Relaxed point defects in SiC (P63mc)

Each is one defect in a periodic cell, named by the atoms that it adds and removes. Nearby atoms may have rearranged, and its site needn't be the most stable one. Unless it was free, the lattice is the bulk crystal's, which may come from another functional.

One interstitial C atom (C73Si72, charge +2), loosely relaxed in r2SCAN:
145
Lattice="9.237 0 0 4.6185 7.9995 0 0 0 20.1367" pbc="T T T"
C 4.169 2.406 1.473
C 6.146 0.011 1.888
C 7.727 2.674 1.878
C 10.72 2.674 1.868
C 3.082 5.319 1.887
C 9.242 5.336 1.88
C 6.18 5.357 1.876
C 7.677 7.945 1.868
C 13.844 7.993 1.883
C 5.036 2.91 2.261
Si 9.23 1.771 2.525
Si 10.768 4.446 2.53
Si 7.718 4.457 2.529
Si 6.146 7.112 2.526
Si 9.234 7.103 2.531
Si 12.314 7.111 2.525
Si 2.838 1.64 2.553
Si 6.394 1.685 2.652
Si 4.654 4.699 2.65
C 3.091 1.786 4.382
C 9.244 1.78 4.408
C 7.702 4.449 4.405
C 10.78 4.449 4.403
C 6.161 7.12 4.408
C 9.242 7.114 4.404
C 12.321 7.116 4.409
C 6.191 1.769 4.474
C 4.626 4.48 4.472
Si 1.543 0.895 5.065
Si 4.628 0.881 5.053
Si 7.733 0.879 5.095
Si 3.075 3.572 5.054
Si 6.182 3.573 5.08
Si 9.245 3.564 5.053
Si 7.706 6.23 5.053
Si 10.782 6.228 5.055
Si 4.625 6.264 5.095
C 1.553 0.901 6.937
C 4.626 0.9 6.928
C 3.089 3.563 6.929
C 6.17 3.566 6.946
C 9.246 3.565 6.932
C 7.707 6.232 6.932
C 10.787 6.232 6.933
C 7.715 0.894 6.956
C 4.628 6.241 6.956
Si 3.088 1.786 7.569
Si 6.164 1.784 7.572
Si 9.248 1.789 7.576
Si 4.624 4.452 7.571
Si 7.706 4.453 7.571
Si 10.782 4.451 7.566
Si 6.17 7.12 7.576
Si 9.243 7.117 7.566
Si 12.318 7.116 7.583
C 3.081 1.782 9.442
C 6.156 1.78 9.444
C 9.239 1.782 9.447
C 4.617 4.447 9.444
C 7.698 4.448 9.444
C 10.777 4.447 9.441
C 6.16 7.115 9.447
C 9.237 7.115 9.442
C 12.314 7.113 9.452
Si 3.076 0.002 10.072
Si 6.153 0 10.073
Si 9.234 0 10.073
Si 4.615 2.667 10.073
Si 7.693 2.667 10.07
Si 10.774 2.667 10.071
Si 6.154 5.333 10.07
Si 9.234 5.333 10.069
Si 12.312 5.332 10.073
C 4.606 2.661 11.954
C 7.685 2.66 11.951
C 10.766 2.661 11.952
C 6.145 5.327 11.951
C 9.226 5.327 11.95
C 12.305 5.327 11.953
C 7.686 7.994 11.953
C 10.764 7.994 11.953
C 13.844 7.993 11.953
Si 1.523 0.879 12.57
Si 4.603 0.879 12.57
Si 7.683 0.88 12.57
Si 3.063 3.547 12.57
Si 6.142 3.546 12.569
Si 9.221 3.546 12.566
Si 4.603 6.213 12.571
Si 7.681 6.212 12.567
Si 10.762 6.213 12.567
C 1.515 0.873 14.458
C 4.596 0.872 14.46
C 7.676 0.873 14.46
C 3.054 3.542 14.46
C 6.135 3.54 14.458
C 9.212 3.54 14.455
C 4.596 6.208 14.46
C 7.673 6.205 14.455
C 10.755 6.208 14.454
Si 3.05 1.758 15.069
Si 6.134 1.759 15.071
Si 9.211 1.76 15.078
Si 4.593 4.429 15.07
Si 7.672 4.426 15.072
Si 10.743 4.431 15.066
Si 6.133 7.093 15.078
Si 9.21 7.085 15.067
Si 12.289 7.093 15.079
C 3.046 1.755 16.971
C 6.127 1.753 16.975
C 9.206 1.757 16.981
C 4.585 4.424 16.974
C 7.665 4.422 16.973
C 10.728 4.431 16.965
C 6.127 7.088 16.981
C 9.205 7.07 16.965
C 12.284 7.088 16.982
Si 4.59 0.843 17.534
Si 3.026 3.551 17.533
Si 1.508 0.868 17.588
Si 7.672 0.868 17.59
Si 6.136 3.54 17.563
Si 9.201 3.536 17.588
Si 4.59 6.206 17.59
Si 7.666 6.196 17.588
Si 10.749 6.203 17.593
C 4.59 0.817 19.438
C 3.002 3.564 19.436
C 1.513 0.871 19.494
C 7.673 0.871 19.495
C 6.115 3.528 19.489
C 9.193 3.542 19.491
C 4.592 6.206 19.495
C 7.666 6.186 19.491
C 10.751 6.205 19.504
Si 4.541 2.622 19.793
Si 7.671 2.641 20.111
Si 10.724 2.65 20.097
Si 6.125 5.32 20.11
Si 9.214 5.318 20.121
Si 12.299 5.33 20.109
Si 7.659 7.96 20.096
Si 10.767 7.985 20.11
Si 13.833 7.986 20.117

One interstitial C atom (C73Si72, charge +4), loosely relaxed in r2SCAN:
145
Lattice="9.237 0 0 4.6185 7.9995 0 0 0 20.1367" pbc="T T T"
Si 13.769 7.948 0.056
C 2.014 1.16 1.158
C 2.918 0.179 1.818
C 1.609 2.441 1.818
C 6.118 0.012 1.878
C 4.662 2.692 1.896
C 7.712 2.671 1.887
C 3.07 5.294 1.878
C 6.17 5.342 1.886
C 9.226 5.326 1.873
C 13.753 7.941 1.93
Si 6.18 1.785 2.549
Si 7.691 4.44 2.55
Si 4.635 4.462 2.55
Si 9.135 1.702 2.586
Si 10.787 4.51 2.563
Si 6.038 7.059 2.587
Si 9.3 7.085 2.564
Si 12.247 7.072 2.572
Si 3.249 1.877 2.708
C 6.165 1.78 4.413
C 9.243 1.774 4.42
C 7.699 4.447 4.41
C 10.775 4.418 4.398
C 4.623 4.452 4.413
C 6.157 7.12 4.42
C 9.212 7.125 4.398
C 12.296 7.101 4.426
C 3.096 1.79 4.487
Si 1.539 0.891 5.086
Si 4.649 0.894 5.096
Si 7.691 0.885 5.077
Si 3.096 3.583 5.097
Si 6.166 3.563 5.071
Si 9.227 3.555 5.07
Si 4.609 6.222 5.077
Si 7.69 6.217 5.07
Si 10.77 6.221 5.07
C 1.55 0.899 6.944
C 7.709 0.897 6.941
C 6.168 3.565 6.94
C 9.247 3.562 6.936
C 4.628 6.233 6.941
C 7.705 6.232 6.937
C 10.775 6.225 6.936
C 4.634 0.894 6.951
C 3.089 3.572 6.952
Si 3.087 1.786 7.581
Si 6.169 1.787 7.581
Si 9.245 1.784 7.579
Si 10.778 4.448 7.582
Si 4.63 4.454 7.582
Si 7.704 4.451 7.576
Si 6.165 7.119 7.579
Si 9.238 7.115 7.582
Si 12.321 7.117 7.574
C 9.245 1.785 9.449
C 7.706 4.451 9.448
C 6.166 7.117 9.449
C 12.321 7.116 9.446
C 3.088 1.785 9.45
C 6.167 1.785 9.45
C 4.628 4.452 9.45
C 10.783 4.451 9.451
C 9.245 7.116 9.451
Si 0.005 0.005 10.069
Si 3.084 0.005 10.071
Si 6.163 0.005 10.071
Si 1.545 2.67 10.071
Si 4.626 2.672 10.072
Si 7.703 2.672 10.072
Si 3.085 5.337 10.071
Si 6.165 5.337 10.072
Si 9.242 5.337 10.073
C 0.004 0.002 11.958
C 3.084 0.003 11.96
C 6.163 0.002 11.957
C 1.544 2.67 11.96
C 4.623 2.669 11.957
C 7.701 2.67 11.957
C 3.083 5.337 11.956
C 6.162 5.335 11.958
C 9.242 5.336 11.958
Si 1.541 0.889 12.557
Si 4.623 0.89 12.562
Si 7.697 0.89 12.562
Si 3.082 3.558 12.562
Si 6.158 3.555 12.566
Si 9.236 3.557 12.562
Si 4.619 6.22 12.562
Si 7.7 6.22 12.562
Si 10.779 6.223 12.566
C 1.541 0.888 14.481
C 4.625 0.885 14.464
C 7.695 0.885 14.465
C 3.08 3.561 14.464
C 6.157 3.553 14.464
C 9.236 3.559 14.464
C 4.616 6.219 14.465
C 7.701 6.216 14.464
C 10.778 6.221 14.464
Si 3.098 1.786 15.034
Si 9.217 1.785 15.039
Si 6.156 7.086 15.039
Si 6.159 1.777 15.074
Si 4.62 4.441 15.074
Si 7.689 4.437 15.069
Si 10.773 4.446 15.07
Si 9.239 7.103 15.07
Si 12.312 7.106 15.076
C 3.097 1.785 16.984
C 6.163 1.774 16.986
C 9.224 1.782 16.993
C 4.621 4.445 16.987
C 7.686 4.434 16.978
C 10.772 4.441 16.983
C 6.158 7.092 16.993
C 9.235 7.103 16.983
C 12.314 7.106 16.988
Si 1.546 0.89 17.226
Si 4.642 0.879 17.569
Si 7.691 0.875 17.597
Si 3.084 3.577 17.57
Si 6.154 3.55 17.597
Si 9.23 3.573 17.566
Si 4.605 6.219 17.597
Si 7.712 6.202 17.566
Si 10.779 6.221 17.588
C 4.645 0.887 19.48
C 7.709 0.891 19.503
C 6.15 3.549 19.509
C 3.092 3.575 19.481
C 9.203 3.576 19.48
C 4.627 6.227 19.503
C 7.7 6.178 19.48
C 10.779 6.221 19.498
C 1.588 0.915 19.92
Si 10.756 2.815 19.997
Si 7.816 7.906 19.994
Si 4.623 2.668 20.127
Si 7.685 2.665 20.131
Si 6.152 5.321 20.131
Si 9.249 5.339 20.111
Si 12.318 5.347 20.119
Si 10.791 7.992 20.119

One interstitial C atom (C73Si72), relaxed in r2SCAN:
145
Lattice="9.237 0 0 4.6185 7.9995 0 0 0 20.1367" pbc="T T T"
Si 1.565 2.643 0.02
Si 4.634 2.648 0.008
Si 3.086 5.316 0.011
Si 6.172 5.311 0.005
Si 9.252 5.304 0.017
Si 4.634 7.963 0.041
Si 7.746 7.956 0.085
Si 10.771 7.967 0.05
C 7.717 2.65 1.881
C 1.555 2.655 1.904
C 4.634 2.654 1.895
C 3.091 5.32 1.899
C 6.172 5.318 1.894
C 9.253 5.312 1.902
C 4.632 7.977 1.918
C 7.733 7.969 1.949
C 10.784 7.975 1.925
Si 3.1 1.765 2.531
Si 6.177 1.767 2.52
Si 9.254 1.766 2.523
Si 4.635 4.435 2.522
Si 7.714 4.428 2.519
Si 10.795 4.431 2.53
Si 6.178 7.094 2.538
Si 12.332 7.096 2.538
Si 9.26 7.087 2.557
C 3.095 1.778 4.412
C 6.175 1.778 4.404
C 9.253 1.776 4.407
C 4.634 4.443 4.407
C 7.712 4.44 4.405
C 10.793 4.443 4.413
C 6.173 7.106 4.417
C 9.257 7.101 4.43
C 12.331 7.107 4.418
Si 1.557 0.891 5.039
Si 4.637 0.892 5.037
Si 7.715 0.892 5.039
Si 3.098 3.558 5.041
Si 6.174 3.558 5.037
Si 9.254 3.557 5.038
Si 4.636 6.223 5.045
Si 7.714 6.22 5.043
Si 10.797 6.221 5.05
C 1.554 0.901 6.929
C 4.632 0.905 6.923
C 7.711 0.902 6.929
C 3.093 3.57 6.93
C 6.17 3.569 6.926
C 9.251 3.569 6.928
C 4.632 6.234 6.933
C 7.71 6.233 6.928
C 10.791 6.234 6.934
Si 3.09 1.79 7.549
Si 6.166 1.791 7.547
Si 7.705 4.456 7.55
Si 9.245 7.126 7.543
Si 9.247 1.789 7.551
Si 4.628 4.456 7.556
Si 10.787 4.457 7.553
Si 6.168 7.121 7.554
Si 12.325 7.122 7.556
C 3.082 1.797 9.432
C 6.156 1.795 9.429
C 9.238 1.793 9.434
C 4.619 4.46 9.442
C 7.697 4.461 9.431
C 10.777 4.464 9.434
C 6.159 7.125 9.438
C 9.232 7.136 9.417
C 12.315 7.127 9.439
Si 9.231 5.363 10.04
Si 3.074 0.019 10.059
Si 6.145 0.016 10.05
Si 9.234 0.013 10.061
Si 4.616 2.681 10.067
Si 7.691 2.68 10.053
Si 10.776 2.683 10.055
Si 6.155 5.346 10.067
Si 12.313 5.348 10.068
C 3.062 0.025 11.946
C 6.128 0.016 11.929
C 9.223 0.011 11.944
C 7.686 2.681 11.935
C 10.765 2.69 11.935
C 9.218 5.382 11.906
C 4.607 2.683 11.957
C 6.147 5.346 11.956
C 12.303 5.349 11.958
Si 7.662 0.885 12.539
Si 9.222 3.614 12.506
Si 1.518 0.909 12.565
Si 4.595 0.905 12.586
Si 3.062 3.566 12.583
Si 6.147 3.563 12.581
Si 4.605 6.233 12.584
Si 7.679 6.248 12.572
Si 10.753 6.243 12.565
C 9.216 3.665 14.343
C 7.644 0.862 14.408
C 1.472 0.93 14.458
C 4.581 0.906 14.482
C 3.06 3.56 14.478
C 6.148 3.553 14.475
C 4.603 6.223 14.479
C 10.749 6.242 14.451
C 7.665 6.26 14.461
Si 9.112 1.89 14.88
Si 3.021 1.782 15.118
Si 6.149 1.768 15.109
Si 4.606 4.437 15.107
Si 7.678 4.47 15.077
Si 10.756 4.465 15.075
Si 6.122 7.146 15.105
Si 9.211 7.122 15.098
Si 12.289 7.103 15.084
C 9.035 2.295 16.589
C 6.168 1.725 17.015
C 3.052 1.76 17.032
C 4.631 4.402 17.002
C 7.678 4.491 16.987
C 10.826 4.492 16.979
C 12.27 6.996 16.975
C 6.156 7.081 17.009
C 9.225 7.103 17.005
C 9.245 1.231 17.392
Si 4.612 0.874 17.642
Si 3.079 3.55 17.63
Si 6.186 3.523 17.619
Si 9.29 3.743 17.59
Si 4.61 6.184 17.62
Si 7.698 6.228 17.636
Si 10.762 6.205 17.629
Si 7.584 0.674 17.695
Si 1.672 0.773 17.821
C 4.628 0.862 19.538
C 3.088 3.537 19.518
C 6.173 3.531 19.509
C 9.26 3.523 19.476
C 4.624 6.198 19.514
C 7.714 6.198 19.531
C 10.775 6.2 19.524
C 7.681 0.834 19.57
C 1.607 0.825 19.656
Si 7.711 2.637 20.122

One interstitial C atom (C73Si72, charge -2), loosely relaxed in r2SCAN:
145
Lattice="9.237 0 0 4.6185 7.9995 0 0 0 20.1367" pbc="T T T"
Si 6.129 0.013 0
Si 4.594 2.674 -0.002
Si 10.75 2.671 0.003
Si 9.215 5.34 0.001
Si 12.294 5.344 0.004
C 9.169 0.045 1.803
C 3.068 0.005 1.856
C 6.128 0.018 1.878
C 4.593 2.682 1.875
C 7.663 2.687 1.867
C 10.754 2.676 1.884
C 6.145 5.345 1.857
C 9.227 5.342 1.877
C 12.3 5.351 1.884
Si 6.09 7.161 2.414
Si 3.059 1.779 2.515
Si 6.133 1.799 2.523
Si 9.202 1.796 2.51
Si 4.61 4.47 2.516
Si 7.692 4.467 2.512
Si 10.769 4.458 2.526
Si 9.218 7.117 2.522
Si 12.296 7.136 2.525
C 5.775 7.398 4.138
C 3.067 1.781 4.392
C 6.13 1.809 4.409
C 9.173 1.85 4.392
C 7.754 4.409 4.37
C 4.624 4.47 4.388
C 10.785 4.452 4.412
C 9.278 7.109 4.397
C 12.265 7.129 4.403
Si 4.598 0.884 5.041
Si 7.677 0.913 5.03
Si 1.467 0.963 4.984
Si 3.099 3.568 5.025
Si 6.175 3.617 5.036
Si 9.245 3.553 5.031
Si 10.797 6.247 5.037
Si 4.608 6.259 5.038
Si 7.979 6.055 5.193
C 6.451 6.778 5.273
C 4.624 0.894 6.942
C 7.696 0.91 6.938
C 1.531 0.969 6.9
C 9.257 3.548 6.929
C 3.098 3.566 6.922
C 6.177 3.596 6.941
C 10.804 6.239 6.939
C 4.532 6.234 6.952
C 7.896 6.133 7.09
Si 6.216 7.082 7.181
Si 3.065 1.786 7.535
Si 6.157 1.802 7.544
Si 4.613 4.483 7.542
Si 10.79 4.454 7.538
Si 9.25 1.781 7.553
Si 7.745 4.417 7.612
Si 9.3 7.113 7.616
Si 12.312 7.128 7.576
C 3.081 1.785 9.435
C 6.16 1.79 9.45
C 9.237 1.782 9.448
C 4.621 4.455 9.442
C 10.782 4.453 9.439
C 6.174 7.112 9.376
C 7.707 4.424 9.489
C 9.268 7.133 9.492
C 12.312 7.134 9.467
Si 6.161 5.364 10.033
Si 4.653 7.986 10.03
Si 7.678 7.991 10.031
Si 6.168 0.018 10.092
Si 4.614 2.676 10.053
Si 7.699 2.659 10.083
Si 10.776 2.668 10.05
Si 9.241 5.34 10.068
Si 12.318 5.346 10.055
C 3.072 0.005 11.947
C 9.236 0.002 11.949
C 6.152 5.337 11.948
C 6.157 0.012 11.979
C 4.61 2.672 11.953
C 7.692 2.662 11.972
C 10.77 2.671 11.952
C 9.234 5.336 11.964
C 12.309 5.339 11.955
Si 1.53 0.886 12.567
Si 4.603 0.891 12.57
Si 7.697 0.886 12.582
Si 3.067 3.558 12.57
Si 6.147 3.56 12.568
Si 9.228 3.555 12.576
Si 4.613 6.225 12.568
Si 7.684 6.225 12.567
Si 10.768 6.225 12.578
C 1.522 0.889 14.463
C 4.597 0.889 14.462
C 7.683 0.886 14.47
C 3.059 3.555 14.463
C 6.138 3.556 14.461
C 9.221 3.553 14.467
C 4.6 6.221 14.463
C 7.679 6.221 14.463
C 10.759 6.221 14.468
Si 3.057 1.776 15.092
Si 6.135 1.775 15.086
Si 9.217 1.774 15.096
Si 4.596 4.441 15.092
Si 7.676 4.44 15.092
Si 10.755 4.442 15.097
Si 6.136 7.108 15.092
Si 9.215 7.108 15.092
Si 12.295 7.107 15.095
C 3.049 1.776 16.983
C 6.125 1.776 16.972
C 9.208 1.774 16.985
C 4.587 4.441 16.982
C 7.668 4.439 16.984
C 10.747 4.441 16.989
C 6.129 7.107 16.984
C 9.209 7.107 16.984
C 12.286 7.106 16.984
Si 1.514 0.889 17.614
Si 4.592 0.891 17.61
Si 7.662 0.892 17.603
Si 3.052 3.555 17.619
Si 6.129 3.553 17.609
Si 9.21 3.554 17.619
Si 4.591 6.22 17.613
Si 7.672 6.22 17.614
Si 10.75 6.222 17.619
C 1.512 0.893 19.49
C 4.591 0.896 19.486
C 7.652 0.901 19.469
C 3.05 3.561 19.501
C 6.126 3.558 19.484
C 9.209 3.558 19.499
C 4.59 6.228 19.489
C 7.674 6.223 19.49
C 10.75 6.227 19.5
Si 3.062 0.006 20.122
Si 9.188 0.023 20.101
Si 7.663 2.674 20.13
Si 6.136 5.336 20.124

One interstitial C atom (C73Si72, charge -1, atomic moments summing to 0.5 μB), loosely relaxed in r2SCAN:
145
Lattice="9.237 0 0 4.6185 7.9995 0 0 0 20.1367" pbc="T T T"
C 9.167 0.018 1.795
C 6.134 5.288 1.807
C 6.122 0.008 1.867
C 4.598 2.652 1.868
C 7.682 2.669 1.892
C 10.759 2.662 1.883
C 9.219 5.335 1.882
C 12.295 5.332 1.881
C 7.668 7.992 1.869
Si 6.084 7.089 2.335
Si 3.06 1.774 2.515
Si 6.144 1.783 2.52
Si 9.23 1.764 2.513
Si 4.602 4.432 2.499
Si 10.76 4.444 2.521
Si 7.678 4.462 2.515
Si 9.215 7.112 2.516
Si 12.281 7.122 2.498
C 5.732 6.951 4.047
C 3.106 1.822 4.388
C 6.173 1.804 4.409
C 9.264 1.757 4.415
C 4.589 4.398 4.385
C 10.766 4.448 4.411
C 7.696 4.487 4.413
C 9.286 7.129 4.389
C 12.227 7.13 4.383
Si 4.627 0.905 5.044
Si 7.706 0.892 5.046
Si 3.083 3.559 5.035
Si 6.158 3.59 5.047
Si 9.232 3.556 5.045
Si 4.444 6.154 4.987
Si 10.767 6.241 5.036
Si 1.625 1.05 5.18
Si 7.901 6.213 5.187
C 6.504 7.286 5.197
C 4.628 0.909 6.948
C 7.716 0.912 6.944
C 3.101 3.586 6.93
C 6.176 3.589 6.943
C 9.244 3.572 6.937
C 4.569 6.218 6.88
C 10.8 6.247 6.933
C 1.556 1.048 7.048
C 7.843 6.176 7.056
Si 6.193 7.139 7.238
Si 10.788 4.464 7.549
Si 3.1 1.832 7.602
Si 6.169 1.802 7.558
Si 9.242 1.821 7.603
Si 7.729 4.446 7.607
Si 4.623 4.479 7.551
Si 9.287 7.126 7.609
Si 12.33 7.123 7.556
C 4.628 4.466 9.441
C 10.784 4.462 9.442
C 6.167 7.128 9.361
C 12.326 7.131 9.446
C 3.103 1.808 9.475
C 6.168 1.798 9.454
C 9.23 1.804 9.477
C 7.706 4.445 9.48
C 9.265 7.138 9.481
Si 0.03 0.001 10.038
Si 3.064 0.004 10.038
Si 6.163 5.377 10.039
Si 6.173 0.02 10.082
Si 4.63 2.69 10.078
Si 7.697 2.679 10.097
Si 10.78 2.681 10.071
Si 9.242 5.348 10.073
Si 12.323 5.35 10.059
C 3.071 0.006 11.945
C 9.237 0.006 11.947
C 6.153 5.346 11.947
C 6.16 0.011 11.968
C 4.619 2.68 11.964
C 7.69 2.674 11.978
C 10.772 2.677 11.961
C 9.234 5.34 11.963
C 12.312 5.342 11.953
Si 1.532 0.891 12.57
Si 4.607 0.893 12.568
Si 7.697 0.891 12.579
Si 3.071 3.562 12.577
Si 6.15 3.569 12.579
Si 9.229 3.56 12.582
Si 4.614 6.228 12.57
Si 7.686 6.229 12.571
Si 10.77 6.226 12.577
C 1.521 0.887 14.463
C 4.597 0.886 14.457
C 7.682 0.886 14.466
C 3.061 3.556 14.465
C 6.14 3.558 14.466
C 9.221 3.555 14.469
C 4.6 6.221 14.463
C 7.679 6.22 14.463
C 10.759 6.22 14.465
Si 3.057 1.774 15.088
Si 6.134 1.773 15.081
Si 9.216 1.773 15.092
Si 4.597 4.44 15.092
Si 7.677 4.44 15.093
Si 10.755 4.44 15.096
Si 6.136 7.106 15.091
Si 9.215 7.106 15.089
Si 12.294 7.106 15.091
C 3.048 1.77 16.98
C 6.123 1.767 16.966
C 9.206 1.77 16.984
C 4.588 4.434 16.982
C 7.669 4.434 16.985
C 10.747 4.436 16.99
C 6.128 7.101 16.984
C 9.208 7.101 16.981
C 12.285 7.102 16.981
Si 1.512 0.884 17.605
Si 4.59 0.883 17.6
Si 7.661 0.888 17.595
Si 3.052 3.549 17.612
Si 6.13 3.54 17.597
Si 9.21 3.549 17.614
Si 4.588 6.213 17.602
Si 7.672 6.215 17.606
Si 10.749 6.217 17.612
C 1.508 0.882 19.488
C 4.586 0.881 19.482
C 7.652 0.893 19.469
C 3.051 3.547 19.499
C 6.13 3.532 19.473
C 9.21 3.548 19.501
C 4.588 6.213 19.48
C 7.67 6.212 19.489
C 10.748 6.217 19.499
Si 6.126 0.003 20.122
Si 9.185 0.007 20.082
Si 4.595 2.655 20.122
Si 7.672 2.662 20.132
Si 10.752 2.66 20.132
Si 6.131 5.304 20.088
Si 9.212 5.33 20.131
Si 12.292 5.329 20.128
Si 7.674 7.996 20.116

One interstitial C atom (C73Si72, charge +1, atomic moments summing to 0.5 μB), loosely relaxed in r2SCAN:
145
Lattice="9.237 0 0 4.6185 7.9995 0 0 0 20.1367" pbc="T T T"
Si 1.558 2.644 0.027
Si 4.624 2.649 0.018
Si 7.693 2.642 0.013
Si 3.08 5.313 0.019
Si 6.164 5.312 0.018
Si 9.243 5.308 0.029
Si 4.627 7.959 0.054
Si 7.739 7.958 0.084
Si 10.757 7.962 0.067
C 1.547 2.654 1.903
C 4.627 2.654 1.898
C 7.707 2.652 1.893
C 3.085 5.32 1.9
C 6.166 5.319 1.898
C 9.246 5.313 1.905
C 4.626 7.978 1.921
C 7.722 7.973 1.942
C 10.776 7.975 1.931
Si 3.093 1.767 2.536
Si 6.168 1.768 2.531
Si 9.248 1.767 2.532
Si 4.628 4.436 2.528
Si 7.707 4.43 2.53
Si 10.789 4.432 2.535
Si 6.172 7.095 2.544
Si 12.326 7.096 2.544
Si 9.251 7.088 2.562
C 3.091 1.779 4.412
C 6.17 1.779 4.409
C 9.249 1.778 4.41
C 4.63 4.445 4.408
C 7.708 4.443 4.409
C 10.789 4.444 4.412
C 6.17 7.108 4.418
C 9.251 7.103 4.429
C 12.328 7.108 4.419
Si 1.554 0.892 5.042
Si 4.633 0.893 5.04
Si 7.711 0.892 5.042
Si 3.094 3.56 5.041
Si 6.17 3.559 5.04
Si 9.251 3.559 5.041
Si 4.633 6.224 5.047
Si 7.71 6.222 5.047
Si 10.793 6.223 5.05
C 1.553 0.903 6.93
C 4.631 0.906 6.924
C 7.71 0.904 6.929
C 3.093 3.572 6.928
C 6.169 3.571 6.927
C 9.25 3.571 6.928
C 4.631 6.236 6.933
C 7.709 6.235 6.93
C 10.791 6.236 6.933
Si 3.09 1.793 7.546
Si 6.166 1.792 7.545
Si 9.247 1.791 7.548
Si 7.705 4.457 7.547
Si 10.787 4.458 7.549
Si 9.245 7.127 7.54
Si 4.628 4.457 7.553
Si 6.168 7.123 7.551
Si 12.325 7.123 7.552
C 3.084 1.797 9.431
C 6.159 1.796 9.43
C 9.241 1.795 9.433
C 4.622 4.462 9.441
C 7.7 4.464 9.431
C 10.779 4.465 9.432
C 6.162 7.128 9.437
C 9.238 7.137 9.418
C 12.318 7.129 9.438
Si 3.08 0.02 10.05
Si 6.151 0.018 10.046
Si 7.694 2.683 10.045
Si 10.779 2.684 10.046
Si 9.235 5.364 10.034
Si 9.237 0.014 10.053
Si 4.618 2.682 10.058
Si 6.158 5.348 10.059
Si 12.315 5.349 10.059
C 3.073 0.024 11.942
C 6.14 0.02 11.933
C 9.229 0.013 11.944
C 7.69 2.686 11.933
C 10.77 2.69 11.933
C 9.227 5.382 11.908
C 4.612 2.684 11.953
C 6.152 5.348 11.953
C 12.308 5.35 11.954
Si 1.531 0.906 12.544
Si 7.673 0.895 12.532
Si 9.226 3.615 12.494
Si 4.605 0.907 12.575
Si 3.069 3.568 12.571
Si 6.149 3.566 12.57
Si 4.609 6.233 12.574
Si 7.686 6.247 12.559
Si 10.762 6.245 12.557
C 9.219 3.659 14.346
C 1.506 0.917 14.45
C 7.667 0.889 14.424
C 4.597 0.905 14.478
C 3.062 3.561 14.474
C 6.149 3.559 14.472
C 4.605 6.226 14.476
C 10.761 6.248 14.451
C 7.675 6.259 14.454
Si 9.178 1.879 14.828
Si 3.045 1.782 15.106
Si 6.148 1.775 15.1
Si 4.604 4.439 15.102
Si 7.675 4.479 15.061
Si 10.762 4.471 15.064
Si 6.131 7.131 15.089
Si 9.219 7.123 15.092
Si 12.299 7.113 15.083
C 9.111 2.242 16.597
C 3.057 1.75 17.023
C 6.176 1.737 17.014
C 4.614 4.399 17.001
C 7.665 4.476 16.979
C 10.793 4.465 16.977
C 12.283 7.017 16.985
C 6.154 7.056 16.996
C 9.226 7.1 17
C 9.255 1.217 17.412
Si 4.619 0.872 17.645
Si 3.069 3.539 17.636
Si 6.163 3.53 17.632
Si 9.246 3.753 17.63
Si 4.608 6.172 17.633
Si 7.702 6.219 17.638
Si 10.76 6.201 17.631
Si 7.548 0.683 17.748
Si 1.708 0.731 17.804
C 4.623 0.863 19.536
C 3.079 3.536 19.518
C 6.162 3.533 19.515
C 9.243 3.518 19.49
C 4.619 6.198 19.518
C 7.706 6.198 19.526
C 10.77 6.196 19.522
C 1.591 0.83 19.632
C 7.672 0.837 19.594
